Relaxed point defects in AgCu3I4 (Pmn21)

Each is one defect in a periodic cell, named by the atoms that it adds and removes. Nearby atoms may have rearranged, and its site needn't be the most stable one. Unless it was free, the lattice is the bulk crystal's, which may come from another functional.

One interstitial H atom (Ag6Cu18HI24, charge +1), loosely relaxed in HSE06:
49
Lattice="0 7.5134 -7.1584 8.679 0 -7.1584 -8.679 -7.5134 -7.1584" pbc="T T T"
I -0.006 -1.249 -18.615
Cu 0 1.248 -17.891
I -0.002 -6.116 -15.292
I -2.291 -2.579 -15.284
I 0.006 1.444 -15.283
I 6.415 4.956 -15.291
I -4.335 1.221 -15.046
I 4.352 1.232 -15.032
Ag -0.003 -1.211 -14.505
Cu -2.183 2.527 -14.381
Cu 2.187 2.528 -14.36
Cu -2.164 -5.016 -14.335
Cu -4.354 -1.297 -14.342
I -2.049 -4.986 -11.717
I 2.057 -4.983 -11.728
I -4.379 -1.422 -11.73
I 4.355 -1.402 -11.717
I 6.625 2.541 -11.706
I -2.148 2.571 -11.75
I 2.161 2.555 -11.734
I 4.353 6.081 -11.699
I 0 -1.435 -11.538
H -0.001 0.145 -10.973
Ag -4.349 -6.311 -10.693
Cu -6.538 -2.56 -10.736
Cu -2.349 -2.632 -10.719
Cu 2.325 -2.638 -10.696
Ag -4.38 1.171 -10.658
Cu 2.179 5.005 -10.732
Cu 6.503 4.963 -10.741
Ag 4.411 1.193 -10.643
Cu -0.001 1.988 -10.545
I -6.385 -2.577 -8.124
I -2.285 -2.54 -8.14
I 2.296 -2.549 -8.12
I 0 1.409 -8.08
I 2.256 4.95 -8.132
I 4.339 1.22 -7.869
Cu -6.515 -5.014 -7.19
Cu -4.349 -1.276 -7.163
Ag 0 -1.282 -7.103
Cu 4.37 -1.285 -7.137
Cu 2.203 2.548 -7.139
Cu -2.188 2.551 -7.136
Ag -0.002 6.293 -7.103
I 2.069 2.538 -4.545
I 0.006 -1.245 -4.309
Cu -2.171 -2.506 -3.572
Cu 0.002 1.273 -3.577

One interstitial H atom (Ag6Cu18HI24, atomic moments summing to 0.8 μB), relaxed in HSE06:
49
Lattice="0 7.5134 -7.1584 8.679 0 -7.1584 -8.679 -7.5134 -7.1584" pbc="T T T"
I 0.001 -1.147 -18.593
I -2.333 -2.565 -15.392
I 0.012 -6.126 -15.346
I 6.43 4.968 -15.33
I 0.004 1.39 -15.218
I 4.33 1.235 -15.072
I -4.301 1.203 -15.049
Cu -2.153 -4.99 -14.474
Ag 0.006 -1.376 -14.51
Cu -4.355 -1.308 -14.263
Cu -2.157 2.534 -14.277
Cu 2.178 2.53 -14.295
I -2.18 -5.037 -11.85
I 2.211 -5.035 -11.837
I 6.603 2.523 -11.765
I 4.347 6.078 -11.753
I -4.226 -1.539 -11.697
I 4.225 -1.492 -11.705
I -0.007 -1.051 -11.692
I -2.095 2.573 -11.686
I 2.115 2.573 -11.699
Cu -6.532 -2.473 -10.898
Cu 6.57 4.969 -10.862
Ag 4.362 1.111 -10.762
Ag -4.424 -6.353 -10.683
Ag -4.274 1.04 -10.711
Cu 0.008 1.416 -10.73
Cu 2.17 5.004 -10.739
Cu 0.007 -5.231 -10.482
Cu -1.415 -2.911 -10.513
Cu 1.395 -2.91 -10.514
H -0.008 -3.635 -9.902
I -6.349 -2.578 -8.247
I 2.292 -2.553 -8.1
I -2.302 -2.55 -8.087
I 0.001 1.396 -8.148
I 2.258 4.975 -8.137
I 4.335 1.234 -7.946
Cu -6.497 -4.992 -7.305
Cu 4.411 -1.247 -7.19
Cu -2.17 2.535 -7.213
Cu 2.17 2.535 -7.207
Cu -4.41 -1.244 -7.107
Ag -0.004 -1.228 -7.107
Ag 0 6.293 -7.047
I 2.062 2.551 -4.6
I -0.011 -1.247 -4.311
Cu -2.245 -2.475 -3.64
Cu -0.003 1.284 -3.641

One interstitial H atom (Ag6Cu18HI24, charge -1), loosely relaxed in HSE06:
49
Lattice="0 7.5134 -7.1584 8.679 0 -7.1584 -8.679 -7.5134 -7.1584" pbc="T T T"
I -0.011 -1.165 -18.612
I 0.007 -6.123 -15.384
I -2.348 -2.591 -15.388
I 6.471 4.983 -15.342
I 0.001 1.321 -15.194
I -4.29 1.2 -15.086
I 4.311 1.242 -15.099
Ag -0.004 -1.419 -14.451
Cu -2.156 -5.005 -14.444
Cu -4.372 -1.292 -14.296
Cu -2.132 2.536 -14.308
Cu 2.135 2.547 -14.329
I -2.16 -5.035 -11.856
I 2.217 -5.023 -11.864
I 6.597 2.539 -11.79
I -4.29 -1.517 -11.745
I 4.242 -1.459 -11.705
I -0.007 -1.031 -11.677
I -2.101 2.59 -11.696
I 2.103 2.596 -11.712
I 4.366 6.095 -11.726
Cu -6.547 -2.479 -10.908
Ag -4.312 1.054 -10.754
Ag 4.354 1.139 -10.787
Cu 0.002 1.403 -10.761
Cu 2.17 5.025 -10.771
Cu 6.576 4.971 -10.836
Ag -4.398 -6.297 -10.719
Cu 0.035 -5.135 -10.424
Cu -1.251 -2.965 -10.391
Cu 1.298 -2.95 -10.419
H 0.032 -3.691 -9.559
I -6.365 -2.596 -8.264
I -0.017 1.365 -8.161
I 2.252 4.959 -8.163
I -2.357 -2.534 -8.056
I 2.369 -2.523 -8.061
I 4.328 1.234 -7.971
Cu -6.49 -5.01 -7.299
Ag -0.002 -1.311 -7.189
Cu 4.456 -1.237 -7.162
Cu -2.188 2.534 -7.248
Cu 2.151 2.513 -7.233
Cu -4.425 -1.235 -7.11
Ag 0.032 6.316 -7.045
I 2.039 2.546 -4.628
I -0.011 -1.245 -4.368
Cu -2.237 -2.456 -3.662
Cu -0.022 1.271 -3.675
